Relaxed structures from a DFT study of Au on Cu's site at the 1/2⟨110⟩ edge dislocation in Cu (Fm-3m)

They can include metastable forms and reference structures, such as a clean host or a free molecule. Learned potentials proposed many of the starting structures, and made any amorphous part.

The defect in the dipole's cell (AuCu743), relaxed in PBEsol with the first 506 atoms held:
744
Lattice="39.2928 0 0 0.0652 24.6673 2.1821 0 0 8.7284" pbc="T T T"
Cu 5.089 1.185 0.643
Cu 7.713 1.241 0.63
Cu 12.999 1.242 0.629
Cu 15.63 1.194 0.639
Cu 10.354 1.254 0.627
Cu 18.799 7.198 0.646
Cu 36.534 0.855 0.705
Cu 39.145 0.963 0.687
Cu 2.47 1.083 0.664
Cu 4.413 7.314 0.707
Cu 16.393 7.328 0.745
Cu 6.801 7.376 0.841
Cu 14.007 7.36 0.882
Cu 9.194 7.347 0.952
Cu 11.606 7.337 0.968
Cu 11.69 3.262 1.247
Cu 1.09 3.043 1.344
Cu 19.637 3.057 1.338
Cu 3.714 3.163 1.313
Cu 6.355 3.248 1.277
Cu 14.358 3.248 1.267
Cu 17.007 3.177 1.303
Cu 9.016 3.266 1.251
Cu 25.071 9.005 1.345
Cu 27.552 8.967 1.328
Cu 30.038 8.955 1.322
Cu 32.524 8.962 1.328
Cu 35.009 8.998 1.342
Cu 32.599 2.797 1.386
Cu 35.184 2.846 1.381
Cu 37.776 2.931 1.367
Cu 22.6 9.085 1.366
Cu 37.483 9.075 1.36
Cu 0.648 9.191 1.385
Cu 20.147 9.207 1.397
Cu 3.089 9.328 1.43
Cu 17.708 9.346 1.448
Cu 37.361 15.303 1.44
Cu 5.526 9.432 1.498
Cu 15.269 9.433 1.52
Cu 0.508 15.44 1.487
Cu 2.964 15.559 1.514
Cu 5.437 15.64 1.531
Cu 15.375 15.643 1.532
Cu 7.921 15.679 1.546
Cu 12.893 15.679 1.548
Cu 10.399 9.442 1.607
Cu 12.832 9.444 1.587
Cu 7.966 9.455 1.571
Cu 10.407 15.689 1.554
Cu 10.356 5.27 1.825
Cu 13.034 5.269 1.841
Cu 4.961 5.233 1.935
Cu 15.742 5.24 1.909
Cu 7.671 5.276 1.856
Cu 21.044 5.02 2.031
Cu 38.989 5.01 2.039
Cu 2.3 5.124 2.001
Cu 18.425 5.138 1.986
Cu 28.745 4.833 2.072
Cu 31.298 4.831 2.073
Cu 23.625 4.925 2.056
Cu 26.189 4.862 2.068
Cu 33.853 4.858 2.071
Cu 36.414 4.918 2.061
Cu 33.744 11.046 2.075
Cu 36.209 11.102 2.103
Cu 38.665 11.208 2.132
Cu 1.818 11.341 2.164
Cu 18.982 11.357 2.171
Cu 4.266 11.46 2.203
Cu 6.72 11.522 2.248
Cu 16.533 11.468 2.212
Cu 36.041 17.319 2.158
Cu 38.456 17.451 2.243
Cu 35.344 23.451 2.234
Cu 37.963 23.549 2.213
Cu 1.288 23.669 2.191
Cu 3.9 23.779 2.171
Cu 16.947 23.789 2.17
Cu 6.506 23.856 2.16
Cu 9.114 23.892 2.158
Cu 11.727 23.894 2.159
Cu 14.338 23.862 2.16
Cu 9.175 11.532 2.286
Cu 11.625 11.528 2.291
Cu 14.078 11.518 2.26
Cu 1.626 17.575 2.27
Cu 4.123 17.67 2.273
Cu 6.636 17.729 2.274
Cu 14.188 17.732 2.275
Cu 9.154 17.755 2.276
Cu 11.671 17.755 2.277
Cu 3.779 1.138 2.835
Cu 6.399 1.22 2.817
Cu 14.316 1.224 2.814
Cu 16.941 1.15 2.831
Cu 9.031 1.251 2.81
Cu 11.678 1.251 2.809
Cu 24.998 6.94 2.784
Cu 27.512 6.899 2.781
Cu 30.03 6.886 2.78
Cu 32.547 6.896 2.782
Cu 35.064 6.934 2.784
Cu 22.495 7.017 2.787
Cu 37.572 7.008 2.784
Cu 0.765 7.115 2.794
Cu 20.02 7.13 2.805
Cu 3.209 7.248 2.841
Cu 34.956 13.138 2.828
Cu 35.231 0.814 2.894
Cu 37.838 0.906 2.879
Cu 1.16 1.023 2.858
Cu 17.591 7.269 2.869
Cu 37.408 13.226 2.871
Cu 0.561 13.357 2.907
Cu 3.01 13.484 2.937
Cu 17.794 13.494 2.938
Cu 5.608 7.36 2.953
Cu 15.2 7.36 2.996
Cu 5.47 13.57 2.965
Cu 7.936 13.607 2.993
Cu 10.403 13.612 3.007
Cu 12.869 13.604 2.997
Cu 15.334 13.572 2.97
Cu 0.148 19.567 3.039
Cu 2.738 19.674 3.008
Cu 5.306 19.753 2.991
Cu 7.864 19.8 2.985
Cu 10.417 19.815 2.985
Cu 12.971 19.803 2.987
Cu 15.529 19.76 2.993
Cu 12.81 7.347 3.118
Cu 7.995 7.365 3.088
Cu 36.807 19.45 3.092
Cu 10.399 7.336 3.155
Cu 7.683 3.263 3.444
Cu 10.353 3.264 3.428
Cu 13.026 3.259 3.437
Cu 39.077 2.984 3.539
Cu 2.4 3.104 3.512
Cu 18.324 3.12 3.504
Cu 5.032 3.214 3.477
Cu 15.685 3.222 3.467
Cu 23.833 9.04 3.537
Cu 26.311 8.982 3.518
Cu 28.795 8.958 3.506
Cu 31.281 8.956 3.506
Cu 33.767 8.975 3.517
Cu 36.248 9.031 3.533
Cu 33.891 2.817 3.567
Cu 36.479 2.884 3.558
Cu 21.371 9.142 3.562
Cu 38.715 9.129 3.553
Cu 1.87 9.259 3.587
Cu 18.926 9.278 3.602
Cu 4.307 9.389 3.643
Cu 36.143 15.245 3.589
Cu 38.58 15.371 3.648
Cu 14.05 9.445 3.74
Cu 16.489 9.4 3.664
Cu 6.747 9.452 3.719
Cu 1.733 15.503 3.684
Cu 4.199 15.605 3.705
Cu 16.613 15.611 3.704
Cu 6.678 15.664 3.721
Cu 9.164 15.687 3.733
Cu 11.65 15.686 3.735
Cu 14.135 15.665 3.723
Cu 38.032 21.527 3.731
Cu 1.356 21.648 3.703
Cu 3.956 21.751 3.683
Cu 6.545 21.821 3.673
Cu 14.296 21.827 3.674
Cu 9.128 21.856 3.671
Cu 11.711 21.858 3.672
Cu 9.183 9.448 3.778
Cu 11.615 9.441 3.786
Cu 9.018 5.274 4.016
Cu 11.693 5.269 4.009
Cu 17.093 5.196 4.133
Cu 6.315 5.265 4.074
Cu 14.385 5.262 4.051
Cu 24.909 4.889 4.246
Cu 35.132 4.884 4.25
Cu 22.338 4.968 4.228
Cu 37.699 4.961 4.234
Cu 0.993 5.065 4.204
Cu 19.741 5.077 4.194
Cu 3.622 5.183 4.154
Cu 32.511 11.035 4.245
Cu 27.468 4.844 4.253
Cu 30.021 4.828 4.255
Cu 32.575 4.841 4.255
Cu 34.978 11.068 4.271
Cu 37.438 11.149 4.3
Cu 0.595 11.273 4.329
Cu 5.203 23.822 4.347
Cu 15.642 23.831 4.346
Cu 7.809 23.879 4.34
Cu 10.42 23.897 4.341
Cu 13.033 23.882 4.341
Cu 3.041 11.406 4.365
Cu 17.758 11.419 4.373
Cu 5.492 11.499 4.407
Cu 15.305 11.501 4.418
Cu 37.243 17.382 4.391
Cu 0.389 17.517 4.444
Cu 36.653 23.495 4.406
Cu 39.272 23.609 4.384
Cu 2.595 23.727 4.363
Cu 7.948 11.531 4.452
Cu 10.4 11.53 4.475
Cu 12.851 11.526 4.461
Cu 2.872 17.626 4.455
Cu 5.379 17.704 4.455
Cu 7.895 17.745 4.457
Cu 12.93 17.747 4.459
Cu 15.445 17.709 4.456
Cu 10.413 17.758 4.459
Cu 2.47 1.083 5.029
Cu 5.089 1.185 5.007
Cu 7.713 1.241 4.994
Cu 12.999 1.242 4.993
Cu 15.63 1.194 5.003
Cu 10.354 1.254 4.991
Cu 26.254 6.915 4.964
Cu 28.771 6.889 4.962
Cu 31.288 6.888 4.963
Cu 33.806 6.911 4.966
Cu 23.744 6.974 4.967
Cu 36.32 6.966 4.966
Cu 21.253 7.069 4.975
Cu 38.819 7.058 4.969
Cu 1.993 7.179 4.992
Cu 18.799 7.198 5.011
Cu 36.183 13.174 5.033
Cu 36.534 0.855 5.07
Cu 39.145 0.963 5.051
Cu 4.413 7.314 5.071
Cu 16.393 7.328 5.109
Cu 38.631 13.289 5.072
Cu 1.784 13.423 5.105
Cu 4.239 13.533 5.133
Cu 16.565 13.54 5.136
Cu 6.801 7.376 5.206
Cu 14.007 7.36 5.246
Cu 6.703 13.594 5.162
Cu 9.17 13.612 5.185
Cu 11.636 13.61 5.187
Cu 14.101 13.593 5.167
Cu 38.132 19.508 5.243
Cu 1.447 19.623 5.204
Cu 4.023 19.717 5.18
Cu 6.586 19.781 5.169
Cu 9.141 19.811 5.166
Cu 11.694 19.812 5.167
Cu 14.249 19.785 5.171
Cu 9.194 7.347 5.316
Cu 11.606 7.337 5.332
Cu 6.355 3.248 5.641
Cu 14.358 3.248 5.632
Cu 9.016 3.266 5.615
Cu 11.69 3.262 5.612
Cu 35.184 2.846 5.746
Cu 37.776 2.931 5.731
Cu 1.09 3.043 5.708
Cu 19.637 3.057 5.702
Cu 3.714 3.163 5.677
Cu 17.007 3.177 5.668
Cu 25.071 9.005 5.709
Cu 27.552 8.967 5.693
Cu 30.038 8.955 5.686
Cu 32.524 8.962 5.692
Cu 35.009 8.998 5.707
Cu 22.6 9.085 5.73
Cu 37.483 9.075 5.724
Cu 32.599 2.797 5.75
Cu 0.648 9.191 5.75
Cu 20.147 9.207 5.761
Cu 3.089 9.328 5.794
Cu 17.708 9.346 5.812
Cu 37.361 15.303 5.804
Cu 5.526 9.432 5.862
Cu 15.269 9.433 5.884
Cu 7.966 9.455 5.936
Cu 0.508 15.44 5.851
Cu 2.964 15.559 5.878
Cu 5.437 15.64 5.896
Cu 15.375 15.643 5.896
Cu 7.921 15.679 5.91
Cu 10.407 15.689 5.918
Cu 12.893 15.679 5.912
Cu 36.717 21.469 5.93
Cu 39.343 21.589 5.898
Cu 2.658 21.703 5.874
Cu 5.251 21.791 5.859
Cu 7.837 21.843 5.854
Cu 13.003 21.847 5.855
Cu 15.589 21.798 5.86
Cu 10.42 21.861 5.854
Cu 10.399 9.442 5.971
Cu 12.832 9.444 5.951
Cu 7.671 5.276 6.22
Cu 10.356 5.27 6.189
Cu 13.034 5.268 6.205
Cu 18.425 5.138 6.35
Cu 4.961 5.233 6.299
Cu 15.742 5.24 6.273
Cu 28.745 4.833 6.436
Cu 31.298 4.831 6.437
Cu 23.625 4.925 6.421
Cu 26.189 4.862 6.432
Cu 33.853 4.858 6.435
Cu 36.414 4.918 6.425
Cu 21.044 5.02 6.395
Cu 38.989 5.01 6.403
Cu 2.3 5.124 6.365
Cu 33.744 11.046 6.439
Cu 36.209 11.102 6.468
Cu 38.665 11.208 6.496
Cu 1.818 11.341 6.528
Cu 18.982 11.357 6.535
Cu 36.041 17.319 6.522
Cu 3.9 23.779 6.536
Cu 16.947 23.789 6.534
Cu 6.506 23.856 6.524
Cu 9.114 23.892 6.523
Cu 11.727 23.894 6.523
Cu 14.338 23.862 6.525
Cu 4.266 11.46 6.567
Cu 6.72 11.522 6.612
Cu 9.175 11.532 6.65
Cu 14.078 11.518 6.624
Cu 16.533 11.468 6.577
Cu 38.456 17.451 6.607
Cu 1.626 17.575 6.634
Cu 4.123 17.67 6.637
Cu 6.636 17.729 6.638
Cu 14.188 17.732 6.639
Cu 9.154 17.755 6.641
Cu 11.671 17.755 6.642
Cu 35.344 23.451 6.598
Cu 37.963 23.549 6.577
Cu 1.288 23.669 6.555
Cu 11.625 11.528 6.655
Cu 24.998 6.94 7.148
Cu 27.512 6.899 7.145
Cu 30.03 6.886 7.144
Cu 32.547 6.896 7.146
Cu 35.064 6.934 7.148
Cu 37.572 7.008 7.148
Cu 37.838 0.906 7.243
Cu 1.16 1.023 7.222
Cu 3.779 1.138 7.199
Cu 6.399 1.22 7.181
Cu 14.316 1.224 7.178
Cu 16.941 1.15 7.195
Cu 9.031 1.251 7.173
Cu 11.678 1.251 7.173
Cu 22.495 7.017 7.151
Cu 0.765 7.115 7.157
Cu 20.02 7.13 7.168
Cu 3.209 7.248 7.204
Cu 17.591 7.269 7.233
Cu 34.956 13.138 7.192
Cu 37.408 13.226 7.235
Cu 35.231 0.814 7.258
Cu 5.608 7.36 7.316
Cu 0.561 13.357 7.271
Cu 3.01 13.484 7.302
Cu 17.794 13.494 7.303
Cu 5.47 13.57 7.33
Cu 15.334 13.572 7.334
Cu 7.864 19.8 7.349
Cu 10.417 19.815 7.349
Cu 15.2 7.36 7.36
Cu 7.936 13.607 7.357
Cu 10.403 13.612 7.371
Cu 12.869 13.604 7.362
Cu 0.148 19.567 7.403
Cu 2.738 19.674 7.372
Cu 5.306 19.753 7.355
Cu 12.971 19.803 7.351
Cu 15.529 19.76 7.357
Cu 10.399 7.336 7.519
Cu 12.809 7.347 7.482
Cu 7.995 7.365 7.452
Cu 36.807 19.45 7.456
Cu 5.032 3.214 7.841
Cu 15.685 3.222 7.83
Cu 7.683 3.263 7.808
Cu 10.353 3.264 7.792
Cu 13.026 3.259 7.801
Cu 33.891 2.817 7.931
Cu 36.479 2.884 7.921
Cu 39.077 2.984 7.902
Cu 2.4 3.104 7.875
Cu 18.324 3.12 7.868
Cu 23.833 9.04 7.901
Cu 26.311 8.982 7.882
Cu 28.795 8.958 7.869
Cu 31.281 8.956 7.869
Cu 33.767 8.975 7.881
Cu 36.248 9.031 7.896
Cu 21.371 9.142 7.926
Cu 38.715 9.129 7.917
Cu 1.87 9.259 7.951
Cu 18.926 9.278 7.965
Cu 4.307 9.389 8.007
Cu 16.489 9.4 8.028
Cu 36.143 15.245 7.954
Cu 38.58 15.371 8.013
Cu 1.733 15.503 8.049
Cu 3.956 21.751 8.048
Cu 6.545 21.821 8.037
Cu 14.296 21.827 8.038
Cu 9.128 21.856 8.036
Cu 11.711 21.858 8.036
Cu 9.183 9.448 8.142
Cu 14.05 9.445 8.104
Cu 6.747 9.452 8.083
Cu 4.199 15.605 8.07
Cu 16.613 15.611 8.069
Cu 6.678 15.664 8.086
Cu 9.164 15.687 8.098
Cu 11.65 15.686 8.099
Cu 14.135 15.665 8.088
Cu 38.032 21.527 8.095
Cu 1.356 21.648 8.067
Cu 11.615 9.441 8.15
Cu 6.315 5.265 8.438
Cu 9.018 5.274 8.38
Cu 11.693 5.269 8.373
Cu 14.385 5.262 8.414
Cu 3.622 5.183 8.518
Cu 17.093 5.196 8.497
Cu 27.468 4.844 8.616
Cu 30.021 4.828 8.618
Cu 32.575 4.841 8.619
Cu 24.909 4.889 8.609
Cu 35.132 4.884 8.613
Cu 22.338 4.968 8.592
Cu 37.699 4.961 8.597
Cu 0.993 5.065 8.568
Cu 19.741 5.077 8.558
Cu 32.511 11.035 8.608
Cu 34.978 11.068 8.635
Cu 37.438 11.149 8.663
Cu 0.595 11.273 8.693
Cu 3.041 11.406 8.729
Cu 17.758 11.419 8.737
Cu 39.272 23.609 8.749
Cu 2.595 23.727 8.727
Cu 5.203 23.822 8.711
Cu 15.642 23.831 8.711
Cu 7.809 23.879 8.705
Cu 10.42 23.897 8.706
Cu 13.033 23.882 8.706
Cu 5.492 11.499 8.771
Cu 7.948 11.531 8.816
Cu 10.4 11.53 8.839
Cu 12.851 11.526 8.825
Cu 15.305 11.501 8.782
Cu 37.243 17.382 8.756
Cu 0.389 17.517 8.809
Cu 2.872 17.626 8.82
Cu 5.379 17.704 8.82
Cu 7.895 17.745 8.822
Cu 12.93 17.747 8.823
Cu 15.445 17.709 8.821
Cu 10.413 17.758 8.824
Cu 36.653 23.495 8.771
Cu 26.254 6.915 9.328
Cu 28.771 6.889 9.326
Cu 31.288 6.888 9.327
Cu 33.806 6.911 9.329
Cu 23.744 6.974 9.331
Cu 36.32 6.966 9.33
Cu 21.253 7.069 9.338
Cu 38.819 7.058 9.332
Cu 1.993 7.179 9.356
Cu 36.183 13.174 9.398
Cu 38.631 13.289 9.437
Cu 1.784 13.423 9.47
Cu 4.239 13.533 9.498
Cu 16.565 13.54 9.501
Cu 6.703 13.594 9.527
Cu 9.17 13.612 9.549
Cu 14.101 13.593 9.532
Cu 4.023 19.717 9.545
Cu 6.586 19.781 9.534
Cu 9.141 19.811 9.531
Cu 11.694 19.812 9.532
Cu 14.249 19.785 9.536
Cu 11.636 13.61 9.552
Cu 38.132 19.508 9.608
Cu 1.447 19.623 9.568
Cu 2.658 21.703 10.239
Cu 5.251 21.791 10.224
Cu 7.837 21.843 10.218
Cu 13.003 21.847 10.22
Cu 15.589 21.798 10.224
Cu 10.42 21.861 10.219
Cu 36.717 21.469 10.295
Cu 39.343 21.589 10.263
Cu 26.096 0.793 0.707
Cu 28.709 0.757 0.71
Cu 31.319 0.75 0.714
Cu 33.928 0.783 0.715
Cu 23.483 0.873 0.698
Cu 20.87 0.979 0.681
Cu 18.25 1.098 0.66
Cu 27.433 2.803 1.381
Cu 30.017 2.785 1.384
Cu 22.248 2.944 1.361
Cu 24.846 2.855 1.375
Cu 25.178 15.192 1.368
Cu 34.925 15.206 1.37
Cu 22.743 15.314 1.44
Cu 20.304 15.452 1.483
Cu 17.848 15.568 1.511
Cu 28.86 17.3 1.912
Cu 31.266 17.297 1.921
Cu 26.476 17.19 1.99
Cu 33.657 17.267 2.023
Cu 26.346 11.047 2.077
Cu 28.813 11.029 2.054
Cu 31.278 11.031 2.054
Cu 23.881 11.107 2.108
Cu 21.427 11.22 2.136
Cu 24.077 17.326 2.157
Cu 21.656 17.464 2.239
Cu 27.434 23.413 2.234
Cu 30.077 23.391 2.241
Cu 32.721 23.401 2.246
Cu 24.796 23.472 2.221
Cu 22.173 23.568 2.206
Cu 19.555 23.685 2.189
Cu 19.193 17.585 2.265
Cu 16.698 17.676 2.272
Cu 25.141 13.133 2.83
Cu 27.601 13.105 2.785
Cu 30.05 13.112 2.765
Cu 32.501 13.111 2.784
Cu 24.79 0.827 2.885
Cu 27.401 0.77 2.891
Cu 30.019 0.754 2.897
Cu 32.627 0.764 2.899
Cu 22.173 0.925 2.875
Cu 19.558 1.04 2.854
Cu 22.688 13.231 2.872
Cu 20.244 13.371 2.907
Cu 20.669 19.581 3.034
Cu 18.09 19.684 3.006
Cu 23.263 19.468 3.073
Au 26.024 19.382 3.175
Cu 28.782 19.378 3.23
Cu 31.422 19.37 3.224
Cu 34.114 19.375 3.171
Cu 20.944 3 3.534
Cu 26.404 15.169 3.515
Cu 28.838 15.198 3.456
Cu 31.27 15.195 3.459
Cu 33.705 15.189 3.514
Cu 26.14 2.823 3.562
Cu 28.725 2.789 3.565
Cu 31.309 2.789 3.568
Cu 23.549 2.894 3.552
Cu 23.956 15.236 3.587
Cu 21.523 15.383 3.645
Cu 19.078 15.514 3.681
Cu 22.08 21.551 3.726
Cu 19.475 21.663 3.702
Cu 16.881 21.761 3.684
Cu 27.456 21.436 3.811
Cu 30.094 21.39 3.808
Cu 32.753 21.381 3.798
Cu 35.401 21.423 3.766
Cu 24.683 21.487 3.772
Cu 27.65 17.279 4.14
Cu 30.058 17.305 4.086
Cu 32.463 17.28 4.144
Cu 27.579 11.037 4.247
Cu 30.045 11.03 4.233
Cu 25.113 11.071 4.275
Cu 22.652 11.158 4.304
Cu 20.204 11.289 4.335
Cu 25.246 17.211 4.302
Cu 34.848 17.278 4.275
Cu 22.861 17.394 4.389
Cu 20.426 17.528 4.438
Cu 26.113 23.436 4.412
Cu 28.771 23.413 4.428
Cu 31.408 23.398 4.429
Cu 34.036 23.421 4.424
Cu 23.471 23.527 4.403
Cu 20.858 23.629 4.382
Cu 18.248 23.742 4.361
Cu 17.948 17.635 4.451
Cu 20.868 0.979 5.047
Cu 18.248 1.098 5.025
Cu 26.371 13.116 4.991
Cu 28.824 13.114 4.952
Cu 31.275 13.11 4.951
Cu 33.729 13.118 4.987
Cu 23.914 13.175 5.035
Cu 28.705 0.75 5.074
Cu 26.095 0.787 5.069
Cu 31.323 0.753 5.08
Cu 33.93 0.784 5.08
Cu 23.487 0.865 5.06
Cu 21.467 13.301 5.072
Cu 19.02 13.436 5.106
Cu 21.971 19.523 5.237
Cu 19.376 19.636 5.2
Cu 16.807 19.726 5.18
Cu 24.61 19.399 5.35
Cu 35.468 19.403 5.312
Cu 27.45 19.375 5.439
Cu 30.097 19.375 5.416
Cu 32.765 19.367 5.386
Cu 30.054 15.199 5.632
Cu 27.433 2.8 5.745
Cu 30.015 2.782 5.748
Cu 22.25 2.941 5.725
Cu 24.846 2.853 5.739
Cu 25.18 15.193 5.745
Cu 27.62 15.194 5.663
Cu 32.486 15.188 5.662
Cu 34.924 15.206 5.734
Cu 22.742 15.31 5.802
Cu 20.303 15.452 5.847
Cu 17.848 15.568 5.876
Cu 26.062 21.39 5.945
Cu 23.395 21.488 5.927
Cu 20.778 21.606 5.896
Cu 18.177 21.715 5.874
Cu 28.765 21.393 5.992
Cu 31.425 21.382 5.99
Cu 34.08 21.393 5.966
Cu 28.856 17.3 6.278
Cu 31.264 17.296 6.285
Cu 26.345 11.05 6.443
Cu 28.812 11.033 6.418
Cu 31.278 11.03 6.417
Cu 26.455 17.274 6.384
Cu 33.656 17.267 6.387
Cu 23.881 11.108 6.473
Cu 21.428 11.221 6.501
Cu 24.061 17.311 6.53
Cu 21.65 17.463 6.603
Cu 19.191 17.585 6.63
Cu 16.698 17.676 6.636
Cu 27.43 23.401 6.592
Cu 30.087 23.397 6.613
Cu 32.724 23.404 6.611
Cu 24.799 23.458 6.58
Cu 22.169 23.568 6.574
Cu 19.553 23.686 6.554
Cu 27.599 13.114 7.149
Cu 30.052 13.109 7.127
Cu 32.502 13.11 7.148
Cu 24.791 0.825 7.248
Cu 22.18 0.919 7.236
Cu 19.56 1.038 7.218
Cu 25.141 13.139 7.198
Cu 22.689 13.235 7.236
Cu 30.012 0.745 7.257
Cu 27.4 0.766 7.254
Cu 32.626 0.762 7.263
Cu 20.244 13.371 7.272
Cu 23.287 19.459 7.447
Cu 20.669 19.581 7.397
Cu 18.09 19.684 7.371
Cu 26.022 19.382 7.534
Cu 34.115 19.375 7.535
Cu 28.763 19.371 7.592
Cu 31.426 19.369 7.589
Cu 28.843 15.192 7.819
Cu 31.272 15.194 7.822
Cu 26.14 2.823 7.925
Cu 28.725 2.788 7.928
Cu 31.307 2.785 7.931
Cu 23.549 2.894 7.915
Cu 20.946 2.998 7.897
Cu 26.403 15.189 7.881
Cu 33.705 15.188 7.878
Cu 23.959 15.246 7.958
Cu 21.525 15.384 8.01
Cu 19.078 15.514 8.045
Cu 16.882 21.762 8.048
Cu 24.728 21.433 8.103
Cu 27.403 21.381 8.135
Cu 35.401 21.423 8.131
Cu 22.088 21.545 8.091
Cu 19.477 21.663 8.066
Cu 30.088 21.383 8.174
Cu 32.754 21.381 8.163
Cu 30.062 17.303 8.45
Cu 27.658 17.274 8.49
Cu 32.464 17.28 8.508
Cu 27.579 11.036 8.609
Cu 30.046 11.028 8.596
Cu 25.112 11.071 8.639
Cu 25.266 17.28 8.632
Cu 34.849 17.278 8.639
Cu 22.652 11.159 8.668
Cu 20.204 11.289 8.7
Cu 20.863 23.626 8.745
Cu 18.249 23.741 8.726
Cu 22.867 17.393 8.757
Cu 20.428 17.528 8.803
Cu 17.948 17.635 8.816
Cu 26.113 23.429 8.768
Cu 28.75 23.391 8.782
Cu 31.404 23.394 8.794
Cu 34.036 23.421 8.789
Cu 23.488 23.508 8.758
Cu 28.829 13.103 9.314
Cu 31.277 13.109 9.316
Cu 26.371 13.113 9.352
Cu 33.729 13.118 9.351
Cu 23.912 13.175 9.399
Cu 21.466 13.303 9.437
Cu 19.02 13.437 9.47
Cu 16.807 19.726 9.544
Cu 24.597 19.417 9.621
Cu 21.968 19.523 9.596
Cu 19.376 19.635 9.564
Cu 27.425 19.365 9.705
Cu 35.468 19.403 9.676
Cu 30.089 19.373 9.775
Cu 32.764 19.366 9.751
Cu 27.632 15.166 10.019
Cu 30.059 15.197 9.996
Cu 32.488 15.188 10.027
Cu 18.178 21.715 10.238
Cu 26.062 21.43 10.278
Cu 28.742 21.383 10.341
Cu 34.079 21.392 10.33
Cu 23.402 21.492 10.28
Cu 20.78 21.605 10.259
Cu 31.42 21.379 10.352
